Relaxed structures from a DFT study of interstitial N at the Σ5 (310)[001] symmetric tilt grain boundary in fluorite NiSi2

They can include metastable forms and reference structures, such as a clean host or a free molecule. Learned potentials proposed many of the starting structures, and made any amorphous part.

A periodic cell (NNi56Si112), relaxed in r2SCAN with the first 26 atoms held:
169
Lattice="5.3861 8.5162 0 -5.3861 8.5162 0 0 0 24.5604" pbc="T T T"
Ni -2.555 5.174 0.981
Ni 2.831 5.174 0.981
Si -3.897 9 1.099
Si 1.489 9.001 1.099
Si -1.43 9.138 1.162
Si 3.956 9.138 1.162
Ni 0.074 2.162 1.95
Ni 0.074 10.678 1.95
Ni -0.148 6.167 22.592
Ni -0.148 14.683 22.592
Si -3.992 10.443 22.722
Si 1.394 10.443 22.722
Si -1.388 10.543 22.737
Si 3.998 10.544 22.737
Si -1.474 4.523 23.595
Si -1.474 13.039 23.595
Si 1.407 4.787 23.678
Ni -2.56 8.873 23.684
Ni 2.826 8.874 23.684
Si 1.407 13.303 23.678
Ni -4.142 7.049 24.383
Si -1.248 7.027 24.362
Ni 1.244 7.049 24.383
Si 4.138 7.027 24.362
Si 0.133 2.947 24.469
Si 0.133 11.463 24.469
Si -3.943 6.648 2.028
Si 1.441 6.647 2.028
Si -1.29 6.657 2.137
Si 4.097 6.657 2.138
Si -1.286 3.988 2.632
Si 1.477 3.991 2.635
Si -1.285 12.505 2.629
Si 1.477 12.507 2.635
Ni -2.594 8.307 3.023
Ni 2.788 8.309 3.02
Ni 0.097 5.714 3.647
Ni 0.101 14.228 3.644
Si -3.964 10.009 3.682
Si -1.23 10.01 3.717
Si 1.421 10.012 3.683
Si 4.152 10.011 3.718
Ni -2.597 11.712 4.497
Ni 2.785 11.713 4.504
Si -3.963 7.405 4.582
Si -1.226 7.425 4.624
Si 1.424 7.404 4.583
Si 4.163 7.426 4.615
Si -1.257 4.865 5.315
Si 1.452 4.865 5.31
Si -1.246 13.375 5.311
Si 1.446 13.381 5.318
Ni 0.116 0.609 5.427
Ni 0.12 9.127 5.434
Si -1.255 2.305 6.205
Ni 2.798 6.537 6.246
Si -3.909 10.82 6.204
Si -1.261 10.82 6.2
Si 1.484 10.816 6.217
Ni -2.605 6.546 6.265
Ni 0.101 4.007 6.981
Ni 0.099 12.515 6.995
Si -3.945 8.249 7.105
Si 4.154 8.241 7.102
Si -1.241 8.256 7.103
Si 1.473 8.254 7.093
Si -1.233 5.665 7.9
Si 1.44 5.672 7.891
Ni -2.573 9.934 7.927
Ni 2.851 9.923 7.936
Si -1.243 14.183 7.909
Si 1.433 14.181 7.915
Si -1.2 3.126 8.722
Si 1.464 3.153 8.67
Ni 0.106 7.377 8.729
Si 1.482 11.648 8.676
Si -1.238 11.665 8.711
Ni 0.07 15.878 8.772
Ni -2.565 4.77 9.55
Ni 2.784 4.812 9.564
Si -3.947 9.04 9.602
Si 1.452 9.084 9.596
Si -1.229 9.104 9.728
Si 4.135 9.115 9.835
Ni 0.209 2.336 10.329
Ni 0.18 10.867 10.302
Si -3.924 6.485 10.439
Si -1.295 6.525 10.381
Si 4.016 6.59 10.445
Si 1.411 6.513 10.45
Si 1.502 4.033 11.344
Ni -2.639 8.089 11.316
Si 1.502 12.514 11.301
Si -1.356 3.688 11.423
Ni 2.585 8.187 11.415
Si -1.344 12.314 11.362
Si -3.57 10.162 11.832
Ni -1.276 10.048 12.07
Si 1.227 10.012 12.094
Si -0.098 5.566 12.19
Si -0.055 14.142 12.179
Ni 4.316 9.889 12.269
N -4.643 9.527 13.089
Ni 2.539 11.864 13.251
Ni -2.712 11.973 13.281
Si -3.943 7.866 13.374
Si 3.781 7.95 13.438
Si -1.487 8.069 13.368
Si 1.376 7.915 13.457
Ni -0.099 6.353 14.229
Ni -0.063 14.892 14.23
Si -1.423 10.403 14.305
Si 1.275 10.376 14.433
Si 3.815 10.419 14.401
Si -4.014 10.498 14.452
Si -1.492 4.543 14.917
Si 1.298 4.55 14.896
Si -1.432 13.078 14.939
Si 1.277 13.058 14.919
Ni -2.73 8.746 15.295
Ni 2.561 8.716 15.342
Ni -0.108 2.811 15.923
Ni -0.087 11.327 15.947
Si -1.414 7.027 15.989
Si 1.208 7.014 16.018
Si 3.971 7.032 15.972
Si -4.13 7.068 15.973
Ni -2.794 5.335 16.782
Ni 2.601 5.323 16.779
Si -4.149 9.605 16.867
Si -1.396 9.624 16.885
Si 1.217 9.609 16.936
Si 3.97 9.626 16.879
Si 1.255 3.648 17.599
Si -1.443 3.659 17.605
Si -1.449 12.168 17.6
Si 1.274 12.17 17.611
Ni -0.109 7.898 17.747
Ni -0.1 16.426 17.702
Si -1.472 6.204 18.5
Si 1.273 6.205 18.497
Si 3.925 6.209 18.491
Ni -2.78 10.481 18.534
Si 1.266 14.731 18.486
Ni 2.62 10.486 18.555
Ni -0.088 4.508 19.279
Ni -0.092 13.021 19.273
Si -4.128 8.772 19.385
Si -1.442 8.777 19.402
Si 1.265 8.772 19.402
Si 3.961 8.776 19.396
Si -1.402 2.831 20.199
Si 1.258 2.84 20.19
Ni -2.817 7.087 20.213
Ni 2.587 7.088 20.21
Si -1.41 11.346 20.192
Si 1.258 11.36 20.196
Si -1.449 5.371 20.972
Si 1.248 5.359 20.994
Si -1.445 13.882 20.972
Si 1.242 13.872 20.994
Ni -0.042 1.13 21.055
Ni -0.049 9.65 21.054
Ni -2.777 12.219 21.836
Ni 2.609 12.222 21.839
Si -1.421 7.944 21.878
Si 3.972 7.947 21.88
Si -4.082 7.912 22.089
Si 1.306 7.911 22.084

A periodic cell (NNi56Si112), relaxed in r2SCAN with the first 26 atoms held:
169
Lattice="5.3861 8.5162 0 -5.3861 8.5162 0 0 0 24.5604" pbc="T T T"
Ni -2.555 5.174 0.981
Ni 2.831 5.174 0.981
Si -3.897 9 1.099
Si 1.489 9.001 1.099
Si -1.43 9.138 1.162
Si 3.956 9.138 1.162
Ni 0.074 2.162 1.95
Ni 0.074 10.678 1.95
Ni -0.148 6.167 22.592
Ni -0.148 14.683 22.592
Si -3.992 10.443 22.722
Si 1.394 10.443 22.722
Si -1.388 10.543 22.737
Si 3.998 10.544 22.737
Si -1.474 4.523 23.595
Si -1.474 13.039 23.595
Si 1.407 4.787 23.678
Ni -2.56 8.873 23.684
Ni 2.826 8.874 23.684
Si 1.407 13.303 23.678
Ni -4.142 7.049 24.383
Si -1.248 7.027 24.362
Ni 1.244 7.049 24.383
Si 4.138 7.027 24.362
Si 0.133 2.947 24.469
Si 0.133 11.463 24.469
Si -3.954 6.65 2.027
Si 1.438 6.654 2.028
Si -1.306 6.672 2.138
Si 4.086 6.668 2.136
Si -1.285 4.002 2.63
Si 1.461 4.008 2.636
Si -1.293 12.513 2.628
Si 1.467 12.52 2.635
Ni -2.62 8.324 3.017
Ni 2.788 8.321 3.019
Ni 0.084 5.738 3.647
Ni 0.082 14.237 3.641
Si -3.977 10.03 3.694
Si -1.266 10.05 3.689
Si 1.431 10.044 3.661
Si 4.139 10.034 3.719
Ni -2.624 11.746 4.502
Ni 2.783 11.745 4.505
Si -3.997 7.429 4.575
Si 1.404 7.438 4.573
Si 4.154 7.446 4.621
Si -1.244 7.458 4.608
Si -1.273 4.905 5.321
Si 1.43 4.902 5.321
Si -1.275 13.413 5.319
Si 1.429 13.409 5.316
Ni 0.095 0.64 5.438
Ni 0.099 9.195 5.36
Si -1.261 2.353 6.212
Si 1.439 2.355 6.215
Si -1.283 10.862 6.196
Si 1.462 10.86 6.204
Ni -2.64 6.585 6.25
Ni 2.771 6.583 6.26
Ni 0.079 4.062 7.002
Si 1.457 8.348 7.022
Si -1.305 8.354 7.005
Ni 0.078 12.553 6.994
Si -3.967 8.289 7.12
Si 4.127 8.288 7.118
Si -1.268 5.728 7.896
Si 1.396 5.741 7.908
Ni -2.608 10.001 7.923
Ni 2.828 9.992 7.93
Si -1.271 14.216 7.92
Si 1.404 14.223 7.912
Ni 0.039 7.538 8.572
Si -1.231 3.207 8.747
Si 1.425 3.203 8.711
Si -1.253 11.712 8.72
Si 1.447 11.7 8.688
Ni 0.048 15.91 8.775
Ni -2.616 4.85 9.576
Ni 2.763 4.861 9.586
Si -3.974 9.102 9.598
Si 1.437 9.114 9.573
Si 4.103 9.14 9.799
Si -1.322 9.172 9.77
Si -1.449 6.732 10.238
Ni 0.156 2.345 10.332
Si 1.44 6.655 10.276
Ni 0.154 10.875 10.312
Si -4.017 6.491 10.482
Si 4.036 6.59 10.469
N -0.031 6.35 11.098
Si 1.484 12.492 11.331
Si 1.622 3.884 11.372
Ni -2.842 8.159 11.408
Ni 2.632 8.178 11.394
Si -1.473 3.658 11.458
Si -1.355 12.201 11.463
Ni -1.184 9.907 12.104
Si -4.122 9.996 12.104
Si 1.263 9.963 12.075
Ni 4.174 9.959 12.139
Si -0.11 14.067 12.227
Si -0.009 5.201 12.375
Ni 2.48 11.771 13.313
Si 1.437 7.814 13.447
Si -1.458 7.927 13.384
Si 3.909 7.99 13.394
Ni -2.707 11.76 13.357
Si -3.94 7.852 13.455
Ni -0.052 6.237 14.307
Si -1.365 10.259 14.336
Si 3.954 10.356 14.336
Ni -0.059 14.836 14.262
Si 1.253 10.263 14.434
Si -4.057 10.316 14.452
Si -1.489 4.446 14.965
Si 1.347 4.448 14.976
Si -1.432 12.98 14.96
Si 1.282 12.984 14.95
Ni -2.748 8.641 15.315
Ni 2.613 8.664 15.312
Ni -0.068 2.739 15.957
Si -4.124 6.96 16.02
Si -1.393 6.952 16.01
Si 1.262 6.963 16.036
Si 3.986 6.974 15.991
Ni -0.07 11.258 15.979
Ni -2.774 5.256 16.816
Ni 2.641 5.269 16.822
Si -4.12 9.546 16.917
Si -1.4 9.567 16.89
Si 1.265 9.552 16.931
Si 3.986 9.567 16.875
Si -1.417 3.6 17.62
Si 1.284 3.604 17.621
Si -1.419 12.114 17.629
Si 1.283 12.107 17.632
Ni -0.087 7.865 17.747
Ni -0.086 16.376 17.729
Si -1.452 6.168 18.508
Si 1.292 6.171 18.507
Si -1.442 14.685 18.515
Si 1.283 14.681 18.506
Ni -2.757 10.439 18.561
Ni 2.644 10.436 18.564
Ni -0.071 4.475 19.286
Ni -0.071 12.982 19.295
Si -4.119 8.741 19.403
Si -1.415 8.745 19.414
Si 1.272 8.743 19.41
Si 3.978 8.74 19.407
Si -1.393 2.808 20.205
Si 1.274 2.816 20.201
Ni -2.8 7.063 20.216
Ni 2.592 7.064 20.22
Si -1.4 11.32 20.206
Si 1.28 11.328 20.203
Si -1.434 5.349 20.973
Si 1.25 5.343 21.003
Si -1.435 13.863 20.977
Si 1.251 13.857 21.005
Ni -0.035 1.115 21.064
Ni -0.036 9.633 21.065
Ni -2.772 12.212 21.841
Ni 2.619 12.212 21.841
Si -1.418 7.938 21.883
Si 3.97 7.939 21.885
Si -4.074 7.902 22.089
Si 1.313 7.902 22.088

A periodic cell (NNi56Si112), relaxed in r2SCAN with the first 26 atoms held:
169
Lattice="5.3861 8.5162 0 -5.3861 8.5162 0 0 0 24.5604" pbc="T T T"
Ni -2.555 5.174 0.981
Ni 2.831 5.174 0.981
Si -3.897 9 1.099
Si 1.489 9.001 1.099
Si -1.43 9.138 1.162
Si 3.956 9.138 1.162
Ni 0.074 2.162 1.95
Ni 0.074 10.678 1.95
Ni -0.148 6.167 22.592
Ni -0.148 14.683 22.592
Si -3.992 10.443 22.722
Si 1.394 10.443 22.722
Si -1.388 10.543 22.737
Si 3.998 10.544 22.737
Si -1.474 4.523 23.595
Si -1.474 13.039 23.595
Si 1.407 4.787 23.678
Ni -2.56 8.873 23.684
Ni 2.826 8.874 23.684
Si 1.407 13.303 23.678
Ni -4.142 7.049 24.383
Si -1.248 7.027 24.362
Ni 1.244 7.049 24.383
Si 4.138 7.027 24.362
Si 0.133 2.947 24.469
Si 0.133 11.463 24.469
Si -3.954 6.641 2.024
Si 1.433 6.641 2.026
Si -1.294 6.655 2.134
Si 4.092 6.656 2.134
Si -1.295 3.982 2.624
Si 1.47 3.989 2.631
Si -1.295 12.499 2.625
Si 1.47 12.504 2.629
Ni -2.608 8.299 3.014
Ni 2.78 8.302 3.016
Ni 0.084 5.703 3.643
Ni 0.087 14.219 3.642
Si -3.974 9.997 3.682
Si -1.247 10.001 3.708
Si 1.408 9.995 3.683
Si 4.144 10 3.71
Ni -2.613 11.702 4.489
Ni 2.773 11.701 4.489
Si -3.975 7.391 4.574
Si -1.25 7.408 4.616
Si 1.405 7.395 4.571
Si 4.144 7.412 4.613
Si 1.43 4.846 5.305
Si -1.274 4.851 5.306
Si -1.27 13.365 5.304
Si 1.432 13.364 5.306
Ni 0.104 0.587 5.423
Ni 0.089 9.102 5.42
Si -1.277 2.28 6.183
Ni 2.762 6.524 6.237
Si -3.926 10.8 6.192
Si -1.28 10.799 6.188
Si 1.452 10.796 6.185
Ni -2.626 6.525 6.252
Ni 0.078 3.983 6.975
Ni 0.082 12.498 6.973
Si -3.965 8.223 7.104
Si -1.261 8.224 7.102
Si 1.414 8.214 7.09
Si 4.129 8.216 7.091
Si -1.267 5.642 7.897
Si 1.403 5.653 7.883
Ni -2.582 9.907 7.908
Ni 2.795 9.888 7.878
Si -1.268 14.156 7.882
Si 1.402 14.165 7.9
Si 1.457 11.62 8.643
Si -1.277 3.111 8.66
Si 1.432 3.101 8.661
Si -1.24 11.626 8.69
Ni 0.047 7.333 8.765
Ni 0.04 15.847 8.768
Ni -2.613 4.764 9.532
Ni 2.774 4.771 9.513
Si -3.962 9.028 9.579
Si 1.436 9.024 9.574
Si 4.051 9.044 9.767
Si -1.293 9.061 9.778
Ni 0.088 2.272 10.238
Ni 0.188 10.817 10.264
Si -1.38 6.511 10.444
Si 3.996 6.515 10.439
Si -4.004 6.422 10.453
Si 1.386 6.428 10.45
Si 1.416 3.914 11.184
Si -1.374 12.182 11.3
Si 1.47 12.468 11.288
Si -1.395 3.703 11.354
Ni -2.813 8.081 11.376
Ni 2.572 8.094 11.403
Si -4.183 9.911 12.001
Ni -1.164 9.871 12.028
Si 1.262 9.948 12.057
Ni 4.123 9.947 12.078
Si -0.089 5.51 12.205
Si -0.138 14.031 12.202
Ni -2.85 11.551 12.913
Ni 2.576 11.86 13.236
Si -3.938 7.893 13.44
Si -1.473 7.998 13.367
Si 3.917 8.01 13.382
Si 1.437 7.862 13.451
N 2.62 4.484 14.155
Ni -0.104 6.355 14.246
Si -1.422 10.317 14.236
Ni -0.017 14.88 14.241
Si 3.967 10.384 14.287
Si -4.087 10.302 14.354
Si 1.309 10.377 14.395
Si -1.462 4.519 14.895
Si 1.318 13.043 14.883
Si 1.236 4.692 15.131
Si -1.376 13.21 15.122
Ni -2.759 8.719 15.302
Ni 2.616 8.738 15.297
Ni -0.028 2.831 15.884
Ni -0.116 11.349 15.875
Si -4.106 7.026 16.005
Si -1.42 7.025 15.978
Si 1.25 7.054 16.023
Si 3.994 7.063 15.989
Ni -2.764 5.296 16.775
Si -1.405 9.646 16.85
Si 4.011 9.649 16.846
Si -4.115 9.625 16.892
Si 1.233 9.63 16.885
Ni 2.626 5.425 16.951
Si -1.406 3.647 17.582
Si 1.296 3.67 17.612
Si -1.43 12.187 17.606
Si 1.264 12.162 17.584
Ni -0.106 7.923 17.713
Ni -0.072 16.441 17.711
Si -1.453 6.205 18.485
Ni -2.75 10.502 18.542
Ni 2.633 10.487 18.522
Si 1.287 14.722 18.48
Si 1.268 6.266 18.571
Si 3.955 6.268 18.577
Ni -0.078 4.51 19.275
Ni -0.07 13.026 19.276
Si -4.103 8.789 19.384
Si -1.428 8.788 19.392
Si 1.271 8.785 19.387
Si 3.969 8.784 19.396
Si -1.401 2.837 20.189
Si 1.273 2.849 20.192
Ni -2.799 7.091 20.201
Si -1.397 11.357 20.198
Si 1.277 11.361 20.186
Ni 2.584 7.13 20.272
Ni -0.034 1.14 21.047
Si -1.444 5.368 20.969
Si 1.254 5.367 21.003
Ni -0.039 9.656 21.048
Si -1.443 13.89 20.976
Si 1.258 13.876 20.998
Ni -2.772 12.224 21.84
Ni 2.616 12.218 21.84
Si -1.41 7.95 21.874
Si 3.984 7.965 21.899
Si -4.076 7.91 22.08
Si 1.305 7.922 22.107

A periodic cell (NNi56Si112), relaxed in r2SCAN with the first 26 atoms held:
169
Lattice="5.3861 8.5162 0 -5.3861 8.5162 0 0 0 24.5604" pbc="T T T"
Ni -2.555 5.174 0.981
Ni 2.831 5.174 0.981
Si -3.897 9 1.099
Si 1.489 9.001 1.099
Si -1.43 9.138 1.162
Si 3.956 9.138 1.162
Ni 0.074 2.162 1.95
Ni 0.074 10.678 1.95
Ni -0.148 6.167 22.592
Ni -0.148 14.683 22.592
Si -3.992 10.443 22.722
Si 1.394 10.443 22.722
Si -1.388 10.543 22.737
Si 3.998 10.544 22.737
Si -1.474 4.523 23.595
Si -1.474 13.039 23.595
Si 1.407 4.787 23.678
Ni -2.56 8.873 23.684
Ni 2.826 8.874 23.684
Si 1.407 13.303 23.678
Ni -4.142 7.049 24.383
Si -1.248 7.027 24.362
Ni 1.244 7.049 24.383
Si 4.138 7.027 24.362
Si 0.133 2.947 24.469
Si 0.133 11.463 24.469
Si -3.957 6.644 2.027
Si 1.428 6.644 2.024
Si -1.306 6.669 2.135
Si 4.081 6.664 2.136
Si -1.304 3.988 2.625
Si 1.463 3.998 2.63
Si -1.297 12.504 2.624
Si 1.454 12.511 2.622
Ni -2.617 8.311 3.023
Ni 2.771 8.31 3.013
Ni 0.073 5.723 3.643
Ni 0.075 14.229 3.641
Si -3.984 10.007 3.69
Si -1.254 10.019 3.707
Si 1.394 10.001 3.683
Si 4.127 10.014 3.709
Ni -2.618 11.722 4.489
Ni 2.739 11.712 4.473
Si -3.998 7.408 4.578
Si -1.261 7.426 4.626
Si 1.393 7.42 4.572
Si 4.131 7.425 4.615
Si -1.316 4.868 5.281
Si 1.42 4.87 5.298
Si -1.286 13.392 5.313
Si 1.41 13.378 5.313
Ni 0.078 0.601 5.436
Ni 0.08 9.129 5.429
Si -1.317 2.296 6.173
Si 1.437 2.305 6.179
Ni 2.75 6.565 6.249
Si -1.296 10.825 6.199
Si 1.436 10.832 6.201
Ni -2.655 6.542 6.261
Ni 0.024 3.994 6.917
Ni 0.059 12.528 6.991
Si -3.996 8.237 7.122
Si -1.292 8.259 7.091
Si 1.412 8.268 7.106
Si 4.107 8.258 7.126
Si 1.317 5.685 7.824
Si -1.269 5.674 7.881
Ni -2.611 9.93 7.909
Ni 2.783 9.957 7.916
Si -1.307 14.178 7.909
Si 1.376 14.196 7.933
Si 1.347 3.096 8.608
Si -1.26 3.157 8.683
Si -1.285 11.673 8.708
Si 1.439 11.695 8.683
Ni 0.021 7.399 8.755
Ni 0.003 15.881 8.824
Ni 2.592 4.758 9.42
Ni -2.577 4.832 9.547
Si -3.963 9.089 9.607
Si 1.402 9.092 9.587
Si 4.056 9.103 9.805
Si -1.28 9.168 9.775
Ni 0.115 2.325 10.3
Ni 0.158 10.889 10.311
Si 1.35 6.477 10.425
Si 3.839 6.511 10.354
Si -3.863 6.62 10.423
Si -1.368 6.615 10.443
Si 1.421 3.976 11.283
Si -1.536 12.238 11.277
Si 1.635 12.363 11.31
Si -1.348 3.711 11.428
Ni 2.549 8.151 11.382
Ni -2.698 8.287 11.401
N -0.983 13.868 11.489
Ni 4.186 9.929 12.109
Si -4.153 10.01 12.092
Si 1.245 9.977 12.097
Si -0.118 5.594 12.206
Ni -1.174 10.086 12.153
Si 0.516 14.138 12.278
Ni -2.858 11.847 13.243
Ni 2.694 11.84 13.341
Si 1.482 7.874 13.449
Si 3.942 7.987 13.379
Si -1.424 8.091 13.395
Si -3.882 7.947 13.465
Ni -0.04 6.37 14.244
Si 4.034 10.327 14.325
Si -1.413 10.441 14.34
Ni 0.049 14.883 14.284
Si -4.059 10.371 14.443
Si 1.361 10.379 14.429
Si -1.41 4.522 14.949
Si 1.323 4.528 14.913
Si -1.423 13.052 14.885
Si 1.356 13.03 14.972
Ni -2.721 8.749 15.33
Ni 2.656 8.697 15.307
Ni -0.034 11.317 15.947
Ni -0.047 2.795 15.96
Si -4.073 7.04 16.047
Si -1.375 7.025 15.982
Si 1.285 7.01 16.007
Si 4.035 7.011 15.982
Ni -2.722 5.318 16.817
Ni 2.657 5.306 16.774
Si -4.104 9.603 16.929
Si -1.354 9.632 16.889
Si 1.282 9.592 16.904
Si 4.011 9.615 16.876
Si -1.4 3.638 17.616
Si 1.316 3.642 17.613
Si -1.394 12.16 17.608
Si 1.31 12.165 17.62
Ni -0.062 7.897 17.723
Ni -0.068 16.423 17.741
Si -1.418 6.206 18.513
Si 1.309 6.195 18.483
Si -1.43 14.719 18.497
Si 1.306 14.72 18.501
Ni -2.726 10.477 18.561
Ni 2.647 10.473 18.55
Ni -0.047 4.497 19.281
Ni -0.057 13.02 19.283
Si -4.095 8.776 19.407
Si -1.398 8.764 19.4
Si 1.288 8.77 19.398
Si 3.98 8.769 19.406
Si -1.382 2.83 20.198
Si 1.288 2.833 20.199
Ni -2.785 7.086 20.216
Ni 2.597 7.08 20.208
Si -1.379 11.35 20.206
Si 1.282 11.35 20.194
Si -1.427 5.36 20.967
Si 1.264 5.358 21.003
Si -1.431 13.878 20.969
Si 1.262 13.877 21.004
Ni -0.03 1.132 21.06
Ni -0.028 9.645 21.058
Ni -2.764 12.219 21.843
Ni 2.621 12.219 21.836
Si -1.406 7.95 21.884
Si 3.978 7.948 21.88
Si -4.072 7.907 22.087
Si 1.315 7.904 22.084

A periodic cell (NNi56Si112), relaxed in r2SCAN with the first 26 atoms held:
169
Lattice="5.3861 8.5162 0 -5.3861 8.5162 0 0 0 24.5604" pbc="T T T"
Ni -2.555 5.174 0.981
Ni 2.831 5.174 0.981
Si -3.897 9 1.099
Si 1.489 9.001 1.099
Si -1.43 9.138 1.162
Si 3.956 9.138 1.162
Ni 0.074 2.162 1.95
Ni 0.074 10.678 1.95
Ni -0.148 6.167 22.592
Ni -0.148 14.683 22.592
Si -3.992 10.443 22.722
Si 1.394 10.443 22.722
Si -1.388 10.543 22.737
Si 3.998 10.544 22.737
Si -1.474 4.523 23.595
Si -1.474 13.039 23.595
Si 1.407 4.787 23.678
Ni -2.56 8.873 23.684
Ni 2.826 8.874 23.684
Si 1.407 13.303 23.678
Ni -4.142 7.049 24.383
Si -1.248 7.027 24.362
Ni 1.244 7.049 24.383
Si 4.138 7.027 24.362
Si 0.133 2.947 24.469
Si 0.133 11.463 24.469
Si -3.957 6.641 2.028
Si 1.434 6.643 2.027
Si -1.299 6.66 2.136
Si 4.093 6.657 2.137
Si -1.295 3.986 2.626
Si 1.467 3.992 2.633
Si -1.296 12.502 2.631
Si 1.469 12.508 2.636
Ni -2.614 8.305 3.018
Ni 2.785 8.302 3.022
Ni 0.083 5.704 3.639
Si -3.98 10.004 3.69
Si -1.254 10.015 3.702
Si 1.416 10.008 3.675
Si 4.143 10.01 3.716
Ni 0.083 14.223 3.655
Ni -2.622 11.713 4.496
Ni 2.776 11.714 4.496
Si -3.98 7.402 4.582
Si -1.246 7.414 4.612
Si 1.403 7.396 4.573
Si 4.138 7.416 4.629
Si -1.268 4.863 5.317
Si 1.42 4.859 5.317
Si -1.281 13.376 5.322
Si 1.429 13.372 5.322
Ni 0.097 0.602 5.437
Ni 0.095 9.119 5.389
Si -1.275 2.306 6.2
Si 1.451 2.307 6.21
Si -1.283 10.801 6.187
Si 1.45 10.807 6.188
Ni -2.616 6.538 6.259
Ni 2.742 6.536 6.267
Ni 0.076 4.006 7
Ni 0.07 12.488 6.984
Si -3.963 8.228 7.104
Si 4.112 8.235 7.101
Si -1.259 8.265 7.074
Si 1.411 8.263 7.081
Si -1.26 5.672 7.925
Si 1.385 5.678 7.935
Ni -2.582 9.934 7.916
Ni 2.793 9.935 7.901
Si -1.295 14.134 7.901
Si 1.408 14.153 7.889
Si -1.256 3.14 8.72
Si 1.425 3.123 8.698
Ni 0.039 7.417 8.742
Si -1.262 11.661 8.723
Si 1.447 11.655 8.681
Ni 0.03 15.805 8.736
Si -3.972 8.997 9.539
Ni -2.613 4.804 9.577
Ni 2.737 4.79 9.606
Si 1.433 9.09 9.596
Si 4.079 9.04 9.718
Si -1.323 9.137 9.805
Ni 0.127 2.155 10.22
Ni 0.159 10.867 10.316
Si 1.5 6.612 10.405
Si -1.497 6.684 10.376
Si -4.021 6.481 10.46
Si 4.018 6.565 10.457
Si 1.472 3.803 11.293
Si 1.478 12.514 11.332
Si -1.423 3.546 11.351
Ni -2.9 8.204 11.407
Ni 2.674 8.246 11.383
Si -1.376 12.249 11.416
N -0.043 4.446 11.826
Si -0.044 6.123 12.089
Si -4.163 9.994 12.091
Ni -1.209 9.956 12.106
Si 1.237 9.992 12.101
Ni 4.215 9.952 12.153
Si -0.109 14.083 12.228
Ni -2.763 11.856 13.261
Ni 2.56 11.855 13.253
Si 3.936 8.017 13.405
Si -1.527 8.05 13.395
Si -3.951 7.881 13.456
Si 1.523 7.924 13.465
Ni -0.046 6.459 14.256
Si -1.403 10.383 14.319
Si 3.981 10.417 14.322
Ni -0.052 14.86 14.261
Si -4.057 10.405 14.424
Si 1.325 10.383 14.439
Si -1.432 4.56 14.87
Si 1.312 4.57 14.858
Si -1.446 13.028 14.934
Si 1.315 13.035 14.93
Ni -2.784 8.736 15.317
Ni 2.655 8.755 15.331
Ni -0.058 2.832 15.928
Si -4.121 7.022 16.014
Si -1.396 7.05 15.992
Si 3.995 7.032 15.984
Si 1.268 7.057 16.024
Ni -0.067 11.306 15.953
Ni -2.744 5.319 16.774
Ni 2.619 5.327 16.77
Si -4.136 9.624 16.911
Si -1.397 9.622 16.876
Si 1.265 9.607 16.925
Si 4.017 9.65 16.88
Si -1.41 3.657 17.599
Si 1.287 3.66 17.603
Si -1.426 12.171 17.599
Si 1.297 12.167 17.605
Ni -0.088 7.916 17.741
Ni -0.08 16.428 17.724
Si -1.443 6.208 18.496
Si 1.287 6.208 18.488
Si -1.446 14.727 18.489
Si 1.294 14.725 18.485
Ni -2.754 10.488 18.55
Ni 2.647 10.488 18.555
Ni -0.068 4.508 19.279
Ni -0.069 13.026 19.268
Si -4.108 8.777 19.396
Si -1.42 8.781 19.406
Si 1.28 8.782 19.401
Si 3.972 8.774 19.401
Si -1.388 2.837 20.202
Si 1.271 2.842 20.195
Ni -2.796 7.087 20.208
Ni 2.59 7.086 20.205
Si -1.391 11.353 20.196
Si 1.275 11.36 20.192
Si -1.437 5.366 20.968
Si 1.256 5.361 20.998
Si -1.436 13.882 20.966
Si 1.254 13.877 20.996
Ni -0.034 1.132 21.058
Ni -0.035 9.654 21.058
Ni -2.769 12.221 21.838
Ni 2.615 12.222 21.84
Si -1.411 7.949 21.879
Si 3.975 7.948 21.879
Si -4.076 7.908 22.085
Si 1.31 7.909 22.083
